Relaxed structures from a DFT study of the reaction N-H* + SiH2(NHtBu)2 → N-SiH2(NHtBu)* + tBuNH2 (first ligand exchange) on β-Si3N4(0001) with 6.0 NH2 and 6.0 NH per nm²

They can include metastable forms and reference structures, such as a clean host or a free molecule. Learned potentials proposed many of the starting structures, and made any amorphous part.

A slab (C4H56N70Si46), relaxed in r2SCAN+rVV10 with the first 60 atoms held:
176
Lattice="13.1581 0 0 -6.5791 11.3953 0 0 0 30" pbc="T T F"
H 10.907 0.976 6
H 6.859 1.361 6
H 1.971 1.461 6
H 4.328 4.775 6
H 0.28 5.159 6
H 8.55 5.26 6
H -2.251 8.573 6
H 6.859 8.958 6
H 1.971 9.058 6
H 4.546 1.866 6.36
H -0.657 2.727 6.36
H 9.269 3.005 6.359
H -2.033 5.664 6.36
H 5.922 6.525 6.36
H 2.689 6.803 6.359
H 4.546 9.463 6.36
H -0.657 10.323 6.36
H -3.89 10.602 6.359
N 8.772 0 7.197
Si 10.487 0.212 7.197
Si 7.731 1.379 7.197
Si 1.52 2.207 7.197
N -0.203 2.392 7.197
N 4.609 2.426 7.197
N 8.752 2.779 7.197
N 2.193 3.798 7.197
Si 3.908 4.011 7.197
Si 1.152 5.177 7.197
Si 8.099 6.006 7.197
N -1.97 6.225 7.197
N 6.376 6.191 7.197
N 2.173 6.577 7.197
N -4.386 7.597 7.197
Si -2.672 7.809 7.197
Si 7.731 8.975 7.197
Si 1.52 9.804 7.197
N -0.203 9.989 7.197
N 4.609 10.023 7.197
N -4.406 10.375 7.197
N 4.386 0 8.649
N 10.985 1.02 8.649
N 1.97 1.372 8.649
N 6.783 1.406 8.649
Si 5.059 1.591 8.649
Si -1.152 2.42 8.649
Si 9.251 3.586 8.649
N -2.193 3.799 8.649
N 4.406 4.818 8.649
N 0.203 5.205 8.649
N 8.549 5.171 8.649
Si -1.52 5.389 8.649
Si 5.427 6.218 8.649
Si 2.672 7.384 8.649
N 4.386 7.597 8.649
N -2.173 8.617 8.649
N 1.97 8.969 8.649
N 6.782 9.003 8.649
Si 5.059 9.188 8.649
Si -1.152 10.017 8.649
Si -3.908 11.183 8.649
Si 10.492 0.201 10.101
Si 7.738 1.39 10.103
Si 1.506 2.208 10.101
N -0.218 2.392 10.093
N 4.618 2.413 10.095
N 8.76 2.792 10.094
N 2.193 3.799 10.132
Si 3.914 3.998 10.102
Si 1.159 5.19 10.101
Si 8.085 6.006 10.102
N -1.963 6.212 10.093
N 6.36 6.192 10.095
N 2.182 6.591 10.096
N -4.386 7.597 10.131
Si -2.665 7.798 10.102
Si 7.738 8.987 10.102
Si 1.505 9.802 10.104
N -0.219 9.987 10.094
N 4.616 10.009 10.095
N -4.399 10.389 10.094
N 2.192 11.393 10.133
N 4.386 0 11.647
N 10.988 1.005 11.552
N 1.955 1.376 11.554
N 6.797 1.419 11.557
Si 5.078 1.586 11.556
Si -1.163 2.409 11.553
Si 9.244 3.601 11.557
N -2.194 3.799 11.648
N 4.411 4.802 11.556
N 0.214 5.224 11.554
N 8.53 5.175 11.556
Si -1.507 5.386 11.555
Si 5.417 6.207 11.556
Si 2.667 7.398 11.559
N -2.168 8.601 11.556
N 1.947 8.968 11.562
N 6.794 9.016 11.556
Si 5.075 9.186 11.556
Si -1.163 10.006 11.556
Si -3.911 11.198 11.555
N 4.386 7.598 11.655
N -0.152 2.423 12.93
N 4.566 2.451 12.937
N 8.749 2.728 12.939
N 6.421 6.22 12.939
N -2.026 6.252 12.935
N 2.188 6.511 12.948
N -0.158 10.023 12.937
N 4.565 10.061 12.935
N -4.407 10.323 12.937
Si 10.476 0.24 13.021
Si 7.719 1.366 13.027
Si 1.54 2.206 13.018
Si 3.9 4.02 13.017
Si 1.14 5.151 13.016
Si 8.116 6.008 13.02
Si -2.685 7.827 13.019
Si 7.722 8.962 13.019
Si 1.534 9.811 13.024
N 8.772 0.002 13.193
N 2.196 3.797 13.184
N 8.769 7.599 13.184
H 4.164 1.818 13.627
H 9.505 2.68 13.622
H -0.489 3.105 13.609
H -2.455 5.618 13.61
H 2.981 6.395 13.583
H 6.082 6.898 13.62
H 4.197 9.425 13.637
H -3.653 10.281 13.622
H -0.5 10.7 13.618
H 1.955 7.949 14.342
N 10.919 1.164 14.409
N 6.72 1.288 14.428
N 2.098 1.377 14.428
N 4.338 4.93 14.422
N 0.115 5.066 14.401
N 8.678 5.178 14.427
N -2.242 8.731 14.424
N 6.722 8.896 14.431
N 2.029 8.959 14.439
H 11.9 1.376 14.523
H -0.575 5.794 14.518
H -1.262 8.946 14.548
H 1.782 0.428 14.567
H 6.068 2.035 14.608
H 8.372 4.226 14.564
H 5.319 5.137 14.55
H 6.082 9.662 14.586
H 10.513 0.833 15.273
H 7.17 0.953 15.269
H 2.039 1.917 15.28
H 3.914 4.602 15.279
H 0.579 4.85 15.271
H 8.621 5.714 15.282
H -2.656 8.4 15.285
H 7.228 8.669 15.276
H 0.205 7.537 15.933
Si 2.362 9.584 15.997
H 3.707 10.222 16.093
H 2.137 5.911 16.295
H 1.356 10.641 16.319
C 0.129 7.669 17.014
N 2.449 8.386 17.216
H -0.217 8.687 17.214
C 1.964 5.999 17.369
H -0.625 6.973 17.388
H 1.245 5.238 17.686
C 1.469 7.412 17.698
H 3.352 8.272 17.652
H 2.912 5.801 17.879
C 1.307 7.559 19.213
H 0.942 8.557 19.459
H 0.606 6.82 19.608
H 2.267 7.415 19.716

A slab (C4H56N70Si46), relaxed in r2SCAN+rVV10 with the first 60 atoms held:
176
Lattice="13.1581 0 0 -6.5791 11.3953 0 0 0 30" pbc="T T F"
H 10.907 0.976 6
H 6.859 1.361 6
H 1.971 1.461 6
H 4.328 4.775 6
H 0.28 5.159 6
H 8.55 5.26 6
H -2.251 8.573 6
H 6.859 8.958 6
H 1.971 9.058 6
H 4.546 1.866 6.36
H -0.657 2.727 6.36
H 9.269 3.005 6.359
H -2.033 5.664 6.36
H 5.922 6.525 6.36
H 2.689 6.803 6.359
H 4.546 9.463 6.36
H -0.657 10.323 6.36
H -3.89 10.602 6.359
N 8.772 0 7.197
Si 10.487 0.212 7.197
Si 7.731 1.379 7.197
Si 1.52 2.207 7.197
N -0.203 2.392 7.197
N 4.609 2.426 7.197
N 8.752 2.779 7.197
N 2.193 3.798 7.197
Si 3.908 4.011 7.197
Si 1.152 5.177 7.197
Si 8.099 6.006 7.197
N -1.97 6.225 7.197
N 6.376 6.191 7.197
N 2.173 6.577 7.197
N -4.386 7.597 7.197
Si -2.672 7.809 7.197
Si 7.731 8.975 7.197
Si 1.52 9.804 7.197
N -0.203 9.989 7.197
N 4.609 10.023 7.197
N -4.406 10.375 7.197
N 4.386 0 8.649
N 10.985 1.02 8.649
N 1.97 1.372 8.649
N 6.783 1.406 8.649
Si 5.059 1.591 8.649
Si -1.152 2.42 8.649
Si 9.251 3.586 8.649
N -2.193 3.799 8.649
N 4.406 4.818 8.649
N 0.203 5.205 8.649
N 8.549 5.171 8.649
Si -1.52 5.389 8.649
Si 5.427 6.218 8.649
Si 2.672 7.384 8.649
N 4.386 7.597 8.649
N -2.173 8.617 8.649
N 1.97 8.969 8.649
N 6.782 9.003 8.649
Si 5.059 9.188 8.649
Si -1.152 10.017 8.649
Si -3.908 11.183 8.649
Si 10.491 0.201 10.1
Si 7.738 1.389 10.102
Si 1.506 2.209 10.101
N -0.218 2.393 10.094
N 4.616 2.413 10.094
N 8.761 2.791 10.094
N 2.192 3.8 10.13
Si 3.914 3.998 10.101
Si 1.159 5.19 10.102
Si 8.085 6.006 10.101
N -1.961 6.211 10.095
N 6.36 6.191 10.095
N 2.181 6.593 10.098
N -4.386 7.596 10.13
Si -2.665 7.797 10.101
Si 7.739 8.986 10.101
Si 1.506 9.802 10.107
N -0.219 9.987 10.094
N 4.615 10.009 10.094
N -4.399 10.389 10.094
N 2.192 11.393 10.13
N 4.384 0 11.646
N 10.99 1.004 11.552
N 1.954 1.377 11.554
N 6.795 1.421 11.554
Si 5.076 1.586 11.555
Si -1.162 2.409 11.555
Si 9.246 3.601 11.556
N -2.193 3.799 11.649
N 4.411 4.801 11.556
N 0.216 5.223 11.557
N 8.53 5.175 11.555
Si -1.505 5.386 11.557
Si 5.416 6.206 11.556
Si 2.666 7.401 11.561
N -2.17 8.6 11.554
N 1.945 8.971 11.57
N 6.795 9.013 11.554
Si 5.077 9.184 11.552
Si -1.165 10.006 11.554
Si -3.913 11.199 11.555
N 4.386 7.597 11.654
N -0.155 2.418 12.935
N 4.568 2.449 12.939
N 8.75 2.729 12.939
N 6.42 6.216 12.939
N -2.021 6.252 12.939
N -0.162 10.026 12.936
N 4.57 10.059 12.931
N -4.409 10.323 12.936
Si 10.476 0.235 13.016
Si 7.721 1.366 13.02
Si 1.538 2.206 13.019
Si 3.901 4.019 13.016
Si 1.144 5.154 13.019
Si 8.115 6.006 13.019
N 2.185 6.517 12.95
Si -2.688 7.826 13.015
Si 7.721 8.961 13.018
Si 1.53 9.818 13.033
N 8.774 0.006 13.166
N 2.197 3.795 13.18
N 8.767 7.596 13.18
H 4.155 1.816 13.624
H 9.506 2.682 13.622
H -0.496 3.089 13.623
H -2.446 5.619 13.616
H 2.969 6.415 13.597
H 6.081 6.895 13.619
H 4.239 9.419 13.646
H -3.655 10.278 13.621
H -0.505 10.705 13.616
N 10.912 1.132 14.423
N 6.731 1.282 14.432
N 2.1 1.377 14.428
N 4.338 4.923 14.426
N 0.136 5.074 14.419
N 8.678 5.178 14.427
H 1.851 7.974 14.381
N -2.248 8.738 14.414
N 6.723 8.889 14.429
H -0.547 5.808 14.537
H -1.266 8.947 14.526
N 1.978 8.981 14.477
H 1.785 0.427 14.565
H 11.89 1.334 14.572
H 6.071 2.027 14.598
H 8.372 4.225 14.565
H 5.319 5.13 14.552
H 6.091 9.656 14.606
H 10.453 0.835 15.273
H 7.227 1.019 15.273
H 2.033 1.915 15.281
H 3.925 4.57 15.278
H 0.634 4.898 15.28
H 8.624 5.714 15.281
H -2.648 8.398 15.278
H 7.214 8.624 15.272
Si 2.533 9.53 16.004
H 2.287 10.995 16.049
H -0.156 7.482 16.061
H 3.995 9.3 16.205
H -0.233 10.043 16.218
C -0.209 7.427 17.149
C -0.293 9.924 17.304
H -1.258 7.331 17.444
N 1.849 8.76 17.373
H 0.318 6.524 17.47
H -1.35 9.867 17.569
C 0.44 8.668 17.772
H 0.135 10.814 17.768
H 2.44 8.116 17.877
C 0.372 8.574 19.296
H 0.902 7.685 19.649
H -0.663 8.504 19.638
H 0.833 9.452 19.752

A slab (C4H56N70Si46), relaxed in r2SCAN+rVV10 with the first 60 atoms held:
176
Lattice="13.1581 0 0 -6.5791 11.3953 0 0 0 30" pbc="T T F"
H 10.907 0.976 6
H 6.859 1.361 6
H 1.971 1.461 6
H 4.328 4.775 6
H 0.28 5.159 6
H 8.55 5.26 6
H -2.251 8.573 6
H 6.859 8.958 6
H 1.971 9.058 6
H 4.546 1.866 6.36
H -0.657 2.727 6.36
H 9.269 3.005 6.359
H -2.033 5.664 6.36
H 5.922 6.525 6.36
H 2.689 6.803 6.359
H 4.546 9.463 6.36
H -0.657 10.323 6.36
H -3.89 10.602 6.359
N 8.772 0 7.197
Si 10.487 0.212 7.197
Si 7.731 1.379 7.197
Si 1.52 2.207 7.197
N -0.203 2.392 7.197
N 4.609 2.426 7.197
N 8.752 2.779 7.197
N 2.193 3.798 7.197
Si 3.908 4.011 7.197
Si 1.152 5.177 7.197
Si 8.099 6.006 7.197
N -1.97 6.225 7.197
N 6.376 6.191 7.197
N 2.173 6.577 7.197
N -4.386 7.597 7.197
Si -2.672 7.809 7.197
Si 7.731 8.975 7.197
Si 1.52 9.804 7.197
N -0.203 9.989 7.197
N 4.609 10.023 7.197
N -4.406 10.375 7.197
N 4.386 0 8.649
N 10.985 1.02 8.649
N 1.97 1.372 8.649
N 6.783 1.406 8.649
Si 5.059 1.591 8.649
Si -1.152 2.42 8.649
Si 9.251 3.586 8.649
N -2.193 3.799 8.649
N 4.406 4.818 8.649
N 0.203 5.205 8.649
N 8.549 5.171 8.649
Si -1.52 5.389 8.649
Si 5.427 6.218 8.649
Si 2.672 7.384 8.649
N 4.386 7.597 8.649
N -2.173 8.617 8.649
N 1.97 8.969 8.649
N 6.782 9.003 8.649
Si 5.059 9.188 8.649
Si -1.152 10.017 8.649
Si -3.908 11.183 8.649
Si 10.492 0.201 10.102
Si 7.738 1.39 10.103
Si 1.506 2.208 10.102
N -0.219 2.393 10.095
N 4.617 2.413 10.095
N 8.761 2.792 10.095
N 2.193 3.799 10.131
Si 3.914 3.998 10.101
Si 1.159 5.188 10.102
Si 8.086 6.006 10.102
N -1.961 6.212 10.095
N 6.361 6.19 10.094
N 2.182 6.59 10.094
N -4.386 7.596 10.13
Si -2.664 7.797 10.102
Si 7.739 8.986 10.1
Si 1.505 9.803 10.103
N -0.22 9.989 10.094
N 4.616 10.01 10.094
N -4.4 10.389 10.095
N 2.192 11.393 10.129
N 4.383 0.002 11.646
N 10.99 1.003 11.556
N 1.951 1.377 11.557
N 6.796 1.421 11.556
Si 5.077 1.587 11.557
Si -1.163 2.408 11.557
Si 9.246 3.601 11.558
N -2.193 3.799 11.65
N 4.411 4.8 11.556
N 0.216 5.22 11.557
N 8.533 5.175 11.556
Si -1.505 5.386 11.557
Si 5.419 6.205 11.556
Si 2.669 7.4 11.553
N -2.17 8.601 11.555
N 1.946 8.969 11.561
N 6.795 9.013 11.554
Si 5.077 9.184 11.553
Si -1.167 10.008 11.553
Si -3.914 11.2 11.556
N 4.388 7.596 11.653
N -0.157 2.419 12.938
N 4.571 2.452 12.942
N 8.75 2.727 12.94
N 6.425 6.215 12.937
N -2.016 6.253 12.937
N 2.194 6.506 12.937
N -0.162 10.028 12.93
N 4.567 10.055 12.932
N -4.409 10.323 12.939
Si 10.477 0.232 13.022
Si 7.722 1.363 13.024
Si 1.537 2.205 13.022
Si 3.9 4.02 13.017
Si 1.143 5.153 13.019
Si 8.121 6.006 13.02
Si -2.68 7.827 13.021
Si 7.722 8.959 13.016
Si 1.529 9.818 13.021
N 8.774 0.001 13.173
N 2.196 3.794 13.184
N -4.386 7.598 13.183
H 4.165 1.819 13.63
H 9.501 2.687 13.628
H -0.505 3.08 13.631
H -2.425 5.62 13.624
H 2.98 6.402 13.581
H 6.087 6.893 13.618
H 4.196 9.422 13.634
H -3.653 10.281 13.622
H -0.511 10.692 13.621
H 1.826 7.923 14.241
N 10.91 1.121 14.436
N 6.735 1.279 14.436
N 2.098 1.377 14.431
N 4.337 4.936 14.424
N 0.148 5.1 14.429
N 8.679 5.179 14.43
N -2.238 8.726 14.428
N 1.986 8.918 14.416
N 6.719 8.884 14.427
H 1.783 0.429 14.574
H 11.89 1.312 14.586
H 6.084 2.027 14.617
H 8.371 4.23 14.579
H 5.323 5.115 14.56
H -0.513 5.853 14.558
H -1.256 8.92 14.571
H 6.086 9.654 14.598
H 10.467 0.779 15.28
H 7.225 0.989 15.272
H 2.042 1.917 15.283
H 3.903 4.606 15.276
H 0.649 4.902 15.284
H 8.653 5.72 15.282
H -2.676 8.411 15.282
H 7.229 8.655 15.269
H 4.321 8.174 15.711
Si 2.302 9.308 16.043
H 2.236 10.789 16.214
N 3.854 8.68 16.454
H 6.173 7.453 17.022
H 1.269 8.746 16.968
H 4.046 6.151 17.415
H 6.272 9.156 17.51
C 5.844 8.185 17.765
C 4.318 8.267 17.783
H 2.651 6.932 18.174
C 3.742 6.894 18.156
H 4.283 10.293 18.55
H 6.228 7.876 18.74
C 3.877 9.313 18.807
H 2.788 9.389 18.847
H 4.093 6.565 19.138
H 4.226 9.041 19.805

A slab (C4H56N70Si46), relaxed in r2SCAN+rVV10 with the first 60 atoms held:
176
Lattice="13.1581 0 0 -6.5791 11.3953 0 0 0 30" pbc="T T F"
H 10.907 0.976 6
H 6.859 1.361 6
H 1.971 1.461 6
H 4.328 4.775 6
H 0.28 5.159 6
H 8.55 5.26 6
H -2.251 8.573 6
H 6.859 8.958 6
H 1.971 9.058 6
H 4.546 1.866 6.36
H -0.657 2.727 6.36
H 9.268 3.005 6.359
H -2.033 5.664 6.36
H 5.922 6.525 6.36
H 2.69 6.803 6.359
H 4.546 9.463 6.36
H -0.657 10.323 6.36
H -3.89 10.602 6.359
N 8.772 0 7.197
Si 10.487 0.212 7.197
Si 7.731 1.378 7.197
Si 1.52 2.207 7.197
N -0.203 2.392 7.197
N 4.609 2.426 7.197
N 8.752 2.779 7.197
N 2.193 3.798 7.197
Si 3.908 4.011 7.197
Si 1.152 5.177 7.197
Si 8.099 6.006 7.197
N -1.97 6.225 7.197
N 6.376 6.19 7.197
N 2.173 6.577 7.197
N -4.386 7.597 7.197
Si -2.672 7.809 7.197
Si 7.731 8.975 7.197
Si 1.52 9.804 7.197
N -0.203 9.989 7.197
N 4.609 10.023 7.197
N -4.406 10.375 7.197
N 4.386 0 8.649
N 10.985 1.02 8.649
N 1.97 1.372 8.649
N 6.782 1.406 8.649
Si 5.059 1.591 8.649
Si -1.152 2.42 8.649
Si 9.251 3.586 8.649
N -2.193 3.798 8.649
N 4.406 4.818 8.649
N 0.203 5.205 8.649
N 8.549 5.171 8.649
Si -1.52 5.39 8.649
Si 5.427 6.218 8.649
Si 2.672 7.384 8.649
N 4.386 7.597 8.649
N -2.173 8.617 8.649
N 1.97 8.969 8.649
N 6.782 9.003 8.649
Si 5.059 9.188 8.649
Si -1.152 10.017 8.649
Si -3.908 11.183 8.649
Si 10.492 0.201 10.102
Si 7.738 1.39 10.102
Si 1.505 2.208 10.102
N -0.219 2.392 10.095
N 4.618 2.414 10.095
N 8.76 2.792 10.094
N 2.193 3.799 10.132
Si 3.914 3.998 10.102
Si 1.159 5.189 10.102
Si 8.085 6.006 10.102
N -1.962 6.211 10.095
N 6.36 6.191 10.095
N 2.182 6.59 10.095
N -4.386 7.597 10.131
Si -2.666 7.797 10.102
Si 7.738 8.987 10.102
Si 1.505 9.803 10.104
N -0.22 9.987 10.094
N 4.617 10.01 10.096
N -4.399 10.389 10.095
N 2.193 11.393 10.131
N 4.384 0.003 11.646
N 10.988 1.003 11.555
N 1.952 1.377 11.557
N 6.797 1.419 11.554
Si 5.08 1.588 11.557
Si -1.164 2.408 11.557
Si 9.243 3.6 11.558
N 4.41 4.802 11.556
N 0.215 5.222 11.558
N 8.531 5.176 11.557
Si -1.506 5.384 11.557
Si 5.417 6.206 11.556
Si 2.67 7.4 11.555
N -2.17 8.6 11.556
N 1.945 8.969 11.562
N 6.796 9.017 11.558
Si 5.077 9.186 11.556
Si -1.167 10.008 11.552
Si -3.912 11.2 11.556
N 10.963 3.798 11.65
N 4.387 7.599 11.652
N -0.155 2.423 12.936
N 4.571 2.455 12.938
N 8.743 2.728 12.939
N 6.422 6.219 12.938
N -2.021 6.25 12.937
N 2.191 6.511 12.94
N -0.164 10.027 12.932
N 4.564 10.058 12.936
N -4.404 10.322 12.938
Si 10.473 0.236 13.023
Si 7.717 1.364 13.028
Si 1.539 2.208 13.021
Si 3.901 4.021 13.018
Si 1.145 5.155 13.019
Si 8.116 6.006 13.021
Si -2.683 7.824 13.018
Si 7.724 8.961 13.021
Si 1.527 9.815 13.022
N 2.196 3.797 13.184
N -4.387 7.598 13.188
N 2.192 11.394 13.183
H 4.18 1.822 13.634
H 9.495 2.688 13.628
H -0.499 3.091 13.623
H -2.436 5.617 13.62
H 2.978 6.41 13.586
H 6.079 6.893 13.622
H 4.215 9.42 13.646
H -3.651 10.285 13.624
H -0.508 10.709 13.607
H 1.83 7.927 14.303
N 10.908 1.15 14.419
N 6.737 1.272 14.432
N 2.097 1.376 14.431
N 4.335 4.934 14.423
N 0.145 5.098 14.427
N 8.675 5.176 14.43
N -2.227 8.722 14.427
N 1.965 8.929 14.438
N 6.723 8.898 14.432
H -1.238 8.904 14.535
H 1.778 0.427 14.563
H 11.886 1.35 14.564
H 8.362 4.226 14.57
H 5.314 5.133 14.565
H -0.522 5.846 14.55
H 6.09 9.669 14.593
H 6.088 2.005 14.669
H 7.136 0.787 15.228
H 10.46 0.841 15.271
H 2.02 1.912 15.284
H 3.89 4.629 15.277
H 0.647 4.908 15.283
H 8.62 5.714 15.283
H -2.633 8.37 15.284
H 7.218 8.652 15.278
Si 2.335 9.42 16.024
H 3.628 10.149 16.148
H 0.183 10.16 16.476
N 1.124 10.504 16.632
H 2.48 8.161 16.816
H 8.612 1.623 16.893
H 6.148 1.185 17.285
H 9.829 0.544 17.595
C 8.838 0.977 17.745
C 1.198 11.279 17.889
C 6.413 0.532 18.119
H -0.943 11.164 18.216
H 8.875 1.591 18.647
H 2.522 9.914 18.945
H 6.42 1.126 19.034
C 1.543 10.379 19.081
H 0.804 9.582 19.186
H 1.569 10.951 20.012

A slab (C4H56N70Si46), relaxed in r2SCAN+rVV10 with the first 60 atoms held:
176
Lattice="13.1581 0 0 -6.5791 11.3953 0 0 0 30" pbc="T T F"
H 10.907 0.976 6
H 6.859 1.361 6
H 1.971 1.461 6
H 4.328 4.775 6
H 0.28 5.159 6
H 8.55 5.26 6
H -2.251 8.573 6
H 6.859 8.958 6
H 1.971 9.058 6
H 4.546 1.866 6.36
H -0.657 2.727 6.36
H 9.268 3.005 6.359
H -2.033 5.664 6.36
H 5.922 6.525 6.36
H 2.69 6.803 6.359
H 4.546 9.463 6.36
H -0.657 10.323 6.36
H -3.89 10.602 6.359
N 8.772 0 7.197
Si 10.487 0.212 7.197
Si 7.731 1.378 7.197
Si 1.52 2.207 7.197
N -0.203 2.392 7.197
N 4.609 2.426 7.197
N 8.752 2.779 7.197
N 2.193 3.798 7.197
Si 3.908 4.011 7.197
Si 1.152 5.177 7.197
Si 8.099 6.006 7.197
N -1.97 6.225 7.197
N 6.376 6.19 7.197
N 2.173 6.577 7.197
N -4.386 7.597 7.197
Si -2.672 7.809 7.197
Si 7.731 8.975 7.197
Si 1.52 9.804 7.197
N -0.203 9.989 7.197
N 4.609 10.023 7.197
N -4.406 10.375 7.197
N 4.386 0 8.649
N 10.985 1.02 8.649
N 1.97 1.372 8.649
N 6.782 1.406 8.649
Si 5.059 1.591 8.649
Si -1.152 2.42 8.649
Si 9.251 3.586 8.649
N -2.193 3.798 8.649
N 4.406 4.818 8.649
N 0.203 5.205 8.649
N 8.549 5.171 8.649
Si -1.52 5.39 8.649
Si 5.427 6.218 8.649
Si 2.672 7.384 8.649
N 4.386 7.597 8.649
N -2.173 8.617 8.649
N 1.97 8.969 8.649
N 6.782 9.003 8.649
Si 5.059 9.188 8.649
Si -1.152 10.017 8.649
Si -3.908 11.183 8.649
Si 10.492 0.201 10.103
Si 7.738 1.39 10.103
Si 1.505 2.208 10.102
N -0.219 2.392 10.095
N 4.617 2.414 10.095
N 8.761 2.792 10.094
N 2.192 3.799 10.131
Si 3.914 3.998 10.102
Si 1.158 5.189 10.102
Si 8.085 6.006 10.102
N -1.962 6.212 10.095
N 6.36 6.191 10.095
N 2.182 6.59 10.095
N -4.386 7.597 10.132
Si -2.665 7.797 10.102
Si 7.738 8.988 10.103
Si 1.505 9.803 10.103
N -0.219 9.987 10.094
N 4.617 10.01 10.096
N -4.399 10.389 10.095
N 2.193 11.393 10.131
N 4.385 0.003 11.646
N 10.989 1.002 11.557
N 1.952 1.377 11.557
N 6.798 1.42 11.555
Si 5.08 1.588 11.556
Si -1.164 2.407 11.557
Si 9.245 3.601 11.557
N -2.193 3.798 11.649
N 4.41 4.802 11.555
N 0.215 5.223 11.558
N 8.531 5.176 11.557
Si -1.506 5.384 11.556
Si 5.417 6.206 11.556
Si 2.67 7.399 11.555
N -2.169 8.6 11.557
N 1.945 8.968 11.561
N 6.795 9.018 11.558
Si 5.076 9.186 11.557
Si -1.167 10.008 11.552
Si -3.912 11.2 11.556
N 4.387 7.598 11.651
N -0.155 2.422 12.936
N 4.568 2.455 12.936
N 8.748 2.728 12.938
N -2.022 6.249 12.937
N 6.422 6.219 12.938
N 2.192 6.512 12.941
N -0.164 10.03 12.933
N 4.559 10.055 12.937
N -4.403 10.322 12.939
Si 10.473 0.235 13.024
Si 7.717 1.369 13.028
Si 1.539 2.208 13.021
Si 3.9 4.022 13.018
Si 1.144 5.156 13.019
Si 8.116 6.006 13.021
Si -2.685 7.822 13.017
Si 7.723 8.962 13.022
Si 1.53 9.816 13.018
N 8.769 0.001 13.186
N 2.195 3.798 13.183
N 8.77 7.598 13.188
H 4.179 1.823 13.633
H 9.499 2.686 13.627
H -0.499 3.092 13.624
H -2.439 5.615 13.618
H 2.98 6.407 13.584
H 6.08 6.894 13.621
H 4.196 9.419 13.642
H -3.654 10.29 13.629
H -0.502 10.729 13.595
H 1.844 7.928 14.289
N 10.91 1.145 14.423
N 6.73 1.287 14.428
N 2.097 1.377 14.432
N 4.335 4.933 14.422
N 0.145 5.099 14.427
N 8.675 5.175 14.43
N -2.217 8.714 14.429
N 1.981 8.929 14.429
N 6.722 8.897 14.432
H -0.525 5.846 14.549
H -1.221 8.873 14.511
H 1.771 0.432 14.571
H 11.89 1.347 14.559
H 6.082 2.026 14.647
H 8.365 4.224 14.567
H 5.314 5.136 14.564
H 6.081 9.662 14.587
H 7.131 0.838 15.243
H 10.477 0.814 15.275
H 2.027 1.918 15.283
H 3.889 4.632 15.277
H 0.645 4.911 15.285
H 8.615 5.711 15.284
H -2.595 8.331 15.286
H 7.217 8.659 15.28
Si 2.173 9.439 16.043
H -0.044 10.133 16.011
H 3.378 10.294 16.23
N 0.792 10.361 16.54
H 2.397 8.214 16.871
H 5.176 0.286 17.256
H 6.536 1.407 17.404
C 6.054 0.538 17.857
C 0.443 10.75 17.916
H 8.797 0.582 18.12
H -1.138 9.281 18.133
C 1.716 11.165 18.649
H 0.446 8.721 18.687
C -0.224 9.582 18.652
H 2.414 10.329 18.738
H 5.715 0.813 18.857
H 8.054 0.109 19.657
H -0.49 9.856 19.675
